Relaxed structures: I41/amd Sn(101) on Fd-3m YRh2(110)

4 cells of Sn(101) on 2 of YRh2(110), with [13-1] along [1-1-2]; the film is strained by +4.2% and −2.1% in the plane and −0.5% along its normal. The learned potential PET-MAD placed the film on the substrate, for up to three pairs of terminations. DFT then relaxed up to 6 Å on each side of the interface, with the rest of the substrate held and the rest of the film rigid, and the same atoms of each slab alone.

The interface (Rh40Sn40Y20), relaxed in r2SCAN+rVV10:
100
Lattice="5.2905 7.4819 0 -5.2905 7.4819 0 0 0 38.4" pbc="T T F"
Y 0.007 2.005 6.81
Y -2.638 7.344 6.811
Y 2.653 7.344 6.811
Y 0.007 9.487 6.81
Rh -1.317 4.67 6.888
Rh 1.326 4.676 6.888
Rh -1.317 12.152 6.888
Rh 1.326 12.158 6.888
Rh 0.001 6.596 7.924
Rh -2.643 10.233 7.924
Rh 2.647 10.233 7.924
Rh 0.001 14.078 7.924
Rh -3.964 8.413 9.301
Rh -1.319 8.418 9.299
Rh 1.326 8.413 9.301
Rh 3.972 8.418 9.299
Y 0.003 3.762 9.404
Y -2.642 5.59 9.406
Y 2.648 5.59 9.406
Y 0.003 11.244 9.404
Rh 0 6.547 10.595
Rh -2.645 10.285 10.594
Rh 2.646 10.285 10.594
Rh 0 14.029 10.595
Y 0 1.871 11.966
Rh -1.323 4.676 11.966
Rh 1.323 4.676 11.966
Y -2.645 7.482 11.966
Y 2.645 7.482 11.966
Y 0 9.352 11.966
Rh -1.323 12.158 11.966
Rh 1.323 12.158 11.966
Rh 0 6.547 13.289
Rh -2.645 10.288 13.289
Rh 2.645 10.288 13.289
Rh 0 14.029 13.289
Y -0.006 3.736 14.595
Y -2.662 5.614 14.608
Y 2.637 5.604 14.625
Rh -3.976 8.423 14.596
Rh -1.348 8.412 14.596
Rh 1.313 8.415 14.613
Rh 3.979 8.421 14.6
Y -0.004 11.219 14.626
Rh -0.062 6.533 15.892
Rh -2.693 10.232 15.919
Rh 2.665 10.281 15.903
Rh 0.035 14.084 15.921
Rh -1.338 12.166 17.09
Rh -1.341 4.665 17.231
Rh 1.317 4.743 17.182
Y 2.696 7.531 17.203
Y -0.098 9.286 17.222
Rh 1.28 12.07 17.196
Y 0.094 2.123 17.392
Y -2.792 7.223 17.417
Rh 0.041 6.656 18.615
Rh -2.481 10.341 18.629
Rh -0.187 13.966 18.645
Rh 2.52 10.136 18.662
Sn 2.512 5.424 19.543
Sn 0.087 11.378 19.566
Sn -1.423 4.704 19.87
Sn -1.661 8.331 20.096
Sn 4.232 8.503 20.079
Sn 1.265 8.359 20.258
Sn 1.076 2.97 20.595
Sn -3.851 6.446 20.713
Sn 0.275 11.313 22.624
Sn 3.038 7.709 22.676
Sn -0.852 5.5 22.811
Sn -0.575 8.493 22.941
Sn 2.016 4.915 23.128
Sn -3.417 9.302 23.115
Sn 0.466 14.192 23.481
Sn 2.963 10.543 23.552
Sn 0.083 2.403 25.374
Sn -2.563 6.144 25.374
Sn 1.405 8.015 25.374
Sn -1.24 11.755 25.374
Sn 0.268 5.324 26.199
Sn 4.236 7.194 26.199
Sn -2.377 9.065 26.199
Sn 1.591 10.935 26.199
Sn -1.436 2.894 28.176
Sn 2.532 4.764 28.176
Sn -4.081 6.635 28.176
Sn -0.113 8.505 28.176
Sn 1.412 2.081 28.98
Sn -1.234 5.822 28.98
Sn 2.734 7.692 28.98
Sn 0.089 11.433 28.98
Sn 1.108 5.182 30.883
Sn -1.537 8.923 30.883
Sn 2.431 10.793 30.883
Sn -0.214 14.534 30.883
Sn -0.101 2.512 31.592
Sn -2.746 6.253 31.592
Sn 1.222 8.123 31.592
Sn -1.423 11.864 31.592

The strained slab of I41/amd Sn(101) alone (Sn40), relaxed in r2SCAN+rVV10:
40
Lattice="5.2905 7.4819 0 -5.2905 7.4819 0 0 0 25.6" pbc="T T F"
Sn 0.377 5.187 7.099
Sn 1.691 10.806 7.114
Sn 4.416 7.064 7.22
Sn -2.211 8.949 7.231
Sn -0.879 2.554 7.793
Sn 3.106 4.439 7.773
Sn -3.43 6.266 7.763
Sn 0.511 8.123 7.79
Sn -1.183 5.656 9.696
Sn 2.756 7.536 9.722
Sn -3.902 9.407 9.703
Sn 0.095 11.268 9.677
Sn -0.989 8.577 10.44
Sn 0.365 14.17 10.43
Sn 1.698 4.822 10.452
Sn 2.991 10.452 10.459
Sn -0.053 2.374 12.433
Sn -2.698 6.115 12.433
Sn 1.27 7.986 12.433
Sn -1.375 11.726 12.433
Sn 0.133 5.295 13.258
Sn 4.101 7.165 13.258
Sn -2.512 9.036 13.258
Sn 1.456 10.906 13.258
Sn -1.571 2.865 15.234
Sn 2.397 4.735 15.234
Sn -4.216 6.606 15.234
Sn -0.248 8.476 15.234
Sn 1.276 2.051 16.038
Sn -1.369 5.793 16.038
Sn 2.599 7.663 16.038
Sn -0.046 11.404 16.038
Sn 0.973 5.153 17.941
Sn 4.941 7.023 17.941
Sn -1.672 8.894 17.941
Sn 2.295 10.764 17.941
Sn -0.236 2.482 18.651
Sn -2.881 6.223 18.651
Sn 1.087 8.094 18.651
Sn -1.559 11.835 18.651

The interface (Rh40Sn40Y20), relaxed in r2SCAN+rVV10:
100
Lattice="5.2905 7.4819 0 -5.2905 7.4819 0 0 0 40.32" pbc="T T F"
Rh -2.637 10.534 7.429
Rh 2.654 10.534 7.429
Y 0.005 3.522 8.38
Y 0.005 11.004 8.38
Y -2.643 5.655 8.528
Y 2.648 5.655 8.528
Rh -3.963 8.404 8.682
Rh -1.321 8.406 8.681
Rh 1.327 8.404 8.682
Rh 3.97 8.406 8.681
Rh 0.001 6.462 9.716
Rh 0.001 13.944 9.716
Rh -2.642 10.249 9.937
Rh 2.648 10.249 9.937
Rh -1.313 4.658 11.123
Rh 1.312 4.656 11.123
Rh -1.313 12.14 11.123
Rh 1.312 12.138 11.123
Y 0 1.873 11.184
Y -2.646 7.465 11.189
Y 2.644 7.465 11.189
Y 0 9.355 11.184
Rh -0.001 6.548 12.421
Rh 0 14.03 12.421
Rh -2.645 10.31 12.524
Rh 2.645 10.31 12.524
Y 0 3.741 13.804
Y -2.645 5.611 13.804
Y 2.645 5.611 13.804
Rh -3.968 8.417 13.804
Rh -1.323 8.417 13.804
Rh 1.323 8.417 13.804
Rh 3.968 8.417 13.804
Y 0 11.223 13.804
Rh -0.009 6.531 15.096
Rh -2.636 10.235 15.146
Rh -0.005 14.014 15.075
Rh 2.663 10.226 15.198
Y -0.012 1.832 16.411
Rh 1.315 4.642 16.385
Y -2.64 7.497 16.426
Y 0.016 9.317 16.411
Rh -1.325 12.148 16.413
Rh 1.32 12.154 16.382
Rh -1.319 4.678 16.466
Y 2.645 7.492 16.467
Rh -2.659 10.299 17.724
Rh 0.005 13.99 17.72
Rh 0.079 6.519 17.755
Rh 2.577 10.366 17.845
Rh -1.287 8.44 18.936
Rh 3.935 8.47 18.937
Y -0.023 3.623 19.022
Y 2.617 5.599 18.98
Y -2.621 5.667 18.97
Y 0.029 11.147 18.994
Rh -3.962 8.466 19.158
Rh 1.329 8.468 19.348
Rh -2.489 10.36 20.405
Sn -0.081 14.079 20.436
Sn 0.017 6.46 20.606
Rh 2.856 10.341 20.836
Sn -2.493 7.825 21.382
Sn 0.187 2.081 21.612
Sn 2.743 7.787 21.561
Sn -0.026 9.674 21.652
Sn 1.701 12.376 21.976
Sn 2.359 4.659 22.161
Sn -1.968 3.044 23.746
Sn 0.432 6.939 23.812
Sn -0.732 12.573 24.036
Sn -3.41 8.741 24.082
Sn 0.69 4.015 24.693
Sn -0.593 9.643 24.704
Sn -3.182 5.79 24.817
Sn 3.282 7.713 24.754
Sn 0.382 0.831 26.645
Sn 3.027 4.572 26.645
Sn -0.941 6.443 26.645
Sn 1.704 10.184 26.645
Sn -0.755 3.522 27.47
Sn 1.89 7.263 27.47
Sn -2.078 9.134 27.47
Sn 0.567 12.875 27.47
Sn 1.509 4.082 29.446
Sn -2.459 5.952 29.446
Sn 4.154 7.823 29.446
Sn 0.186 9.693 29.446
Sn 0.388 6.765 30.25
Sn -3.58 8.636 30.25
Sn 3.033 10.506 30.25
Sn -0.935 12.377 30.25
Sn 0.084 3.664 32.153
Sn -3.883 5.534 32.153
Sn 2.73 7.405 32.153
Sn -1.238 9.275 32.153
Sn 0.198 0.723 32.863
Sn 2.844 4.464 32.863
Sn -1.124 6.334 32.863
Sn 1.521 10.075 32.863

The interface (Rh40Sn40Y20), relaxed in r2SCAN+rVV10:
100
Lattice="5.2905 7.4819 0 -5.2905 7.4819 0 0 0 40.32" pbc="T T F"
Rh -0.002 6.368 7.451
Rh -2.642 10.477 7.452
Rh 2.648 10.477 7.452
Rh -0.002 13.85 7.451
Y 0.002 3.614 8.37
Y -2.645 5.736 8.372
Y 2.645 5.736 8.372
Y 0.002 11.096 8.37
Rh -3.968 8.417 8.664
Rh -1.326 8.415 8.664
Rh 1.323 8.417 8.664
Rh 3.964 8.415 8.664
Rh 0.003 6.514 9.953
Rh -2.645 10.317 9.955
Rh 2.645 10.317 9.955
Rh 0.003 13.996 9.953
Y -0.001 1.883 11.203
Rh -1.323 4.677 11.22
Rh 1.321 4.674 11.221
Y -2.645 7.467 11.202
Y 2.645 7.467 11.202
Y -0.001 9.365 11.203
Rh -1.323 12.159 11.22
Rh 1.321 12.156 11.221
Rh 0 6.547 12.578
Rh -2.645 10.288 12.578
Rh 2.645 10.288 12.578
Rh 0 14.029 12.578
Y 0 3.741 13.901
Y -2.645 5.611 13.901
Y 2.645 5.611 13.901
Rh -3.968 8.417 13.901
Rh -1.323 8.417 13.901
Rh 1.323 8.417 13.901
Rh 3.968 8.417 13.901
Y 0 11.223 13.901
Rh 2.639 10.241 15.25
Rh 0.006 6.581 15.251
Rh -2.645 10.251 15.277
Rh -0.001 14.071 15.254
Y -0.011 1.853 16.47
Rh -1.322 4.673 16.499
Rh 1.327 4.686 16.544
Y -2.64 7.513 16.471
Y 2.647 7.479 16.534
Rh -1.328 12.169 16.472
Rh 1.314 12.155 16.459
Y 0.004 9.318 16.577
Rh -0.022 6.497 17.884
Rh 2.601 10.401 17.895
Rh -0.004 13.884 17.91
Rh -2.575 10.436 17.962
Rh -3.937 8.425 18.893
Y -2.643 5.746 19.037
Rh 3.973 8.421 19.009
Y 0.009 3.624 19.062
Rh 1.339 8.38 19.148
Y 2.657 5.774 19.236
Y -0.044 11.178 19.151
Rh -1.304 8.44 19.318
Sn 2.649 10.278 20.618
Sn -0.038 6.307 20.728
Sn 0.102 14.332 20.667
Sn -2.807 10.091 20.76
Sn 0.116 9.031 21.645
Sn -0.335 1.933 22.158
Sn -2.886 5.574 22.201
Sn -1.416 12.273 22.232
Sn -0.373 5.637 23.832
Sn 3.375 7.469 23.942
Sn -3.075 9.277 23.858
Sn 0.757 11.253 24.022
Sn -0.353 8.46 24.704
Sn -1.648 3.043 24.791
Sn 2.214 4.638 24.793
Sn -4.38 6.772 24.804
Sn 0.64 2.352 26.652
Sn -2.005 6.093 26.652
Sn 1.963 7.963 26.652
Sn -0.682 11.704 26.652
Sn 0.826 5.272 27.477
Sn 4.794 7.143 27.477
Sn -1.819 9.013 27.477
Sn 2.149 10.884 27.477
Sn -0.878 2.842 29.453
Sn 3.09 4.713 29.453
Sn -3.523 6.583 29.453
Sn 0.445 8.454 29.453
Sn -0.676 5.77 30.257
Sn 3.292 7.641 30.257
Sn -3.321 9.511 30.257
Sn 0.647 11.382 30.257
Sn -2.302 3.26 32.16
Sn 1.666 5.13 32.16
Sn -4.947 7.001 32.16
Sn -0.979 8.871 32.16
Sn 0.457 2.46 32.87
Sn -2.188 6.201 32.87
Sn 1.78 8.072 32.87
Sn -0.865 11.812 32.87
